Relaxed crystal structures

Y2CSe (R-3m), relaxed in HSE06:
{"group": "R-3m", "cell": {"a": 3.759, "c": 19.665}, "sites": [["Y", "6c", 0, 0, 0.266], ["C", "3a", 0, 0, 0], ["Se", "3b", 0, 0, 0.5]]}

Y2CTe (P63/mmc), relaxed in HSE06:
{"group": "P6_3/mmc", "cell": {"a": 3.841, "c": 13.927}, "sites": [["Y", "4f", "1/3", "2/3", 0.5937], ["C", "2a", 0, 0, 0], ["Te", "2c", "1/3", "2/3", 0.25]]}

Y2CTe (R-3m), relaxed in HSE06:
{"group": "R-3m", "cell": {"a": 3.838, "c": 20.869}, "sites": [["Y", "6c", 0, 0, 0.2707], ["C", "3a", 0, 0, 0], ["Te", "3b", 0, 0, 0.5]]}

Y4C2F (Imma), relaxed in HSE06:
{"group": "Imma", "cell": {"a": 7.215, "b": 7.271, "c": 10.116}, "sites": [["Y", "8h", 0, 0.0175, 0.2427], ["Y", "8i", 0.2284, 0.25, 0.007], ["C", "4a", 0, 0, 0], ["C", "4c", 0.25, 0.25, 0.25], ["F", "4b", 0, 0, 0.5]]}

Y4C2F (R-3m), relaxed in HSE06:
{"group": "R-3m", "cell": {"a": 3.598, "c": 35.747}, "sites": [["Y", "6c", 0, 0, 0.3798], ["Y", "6c", 0, 0, 0.1205], ["C", "6c", 0, 0, 0.253], ["F", "3a", 0, 0, 0]]}

Y4C2F (R3m), relaxed in HSE06:
{"group": "R3m", "cell": {"a": 3.611, "c": 37.694}, "sites": [["Y", "3a", 0, 0, 0.382], ["Y", "3a", 0, 0, 0.6105], ["Y", "3a", 0, 0, 0.1188], ["Y", "3a", 0, 0, 0.8734], ["C", "3a", 0, 0, 0.2462], ["C", "3a", 0, 0, 0.7498], ["F", "3a", 0, 0, 0.6709]]}

Y6C2O2N (C2/m), relaxed in HSE06:
{"group": "C2/m", "cell": {"a": 6.093, "b": 10.524, "c": 6.057, "beta": 109.69}, "sites": [["Y", "4i", 0.2424, 0, 0.7681], ["Y", "8j", 0.2427, 0.1715, 0.2411], ["C", "4g", 0, 0.3326, 0], ["O", "4h", 0, 0.1675, 0.5], ["N", "2a", 0, 0, 0]]}

Y6Pt2C (P21/c), relaxed in HSE06:
{"group": "P2_1/c", "cell": {"a": 6.598, "b": 7.02, "c": 11.57, "beta": 123.8}, "sites": [["Y", "4e", 0.1296, 0.0366, 0.2413], ["Y", "4e", 0.2414, 0.7024, 0.0602], ["Y", "4e", 0.3591, 0.1826, 0.0557], ["Pt", "4e", 0.2879, 0.0845, 0.7558], ["C", "2a", 0, 0, 0]]}

Y6Pt2C (C2/m), relaxed in HSE06:
{"group": "C2/m", "cell": {"a": 12.424, "b": 3.705, "c": 9.675, "beta": 93.06}, "sites": [["Y", "4i", 0.4239, 0, 0.2279], ["Y", "4i", 0.1281, 0, 0.0802], ["Y", "4i", 0.1353, 0, 0.4491], ["Pt", "4i", 0.7476, 0, 0.2809], ["C", "2b", 0, 0.5, 0]]}
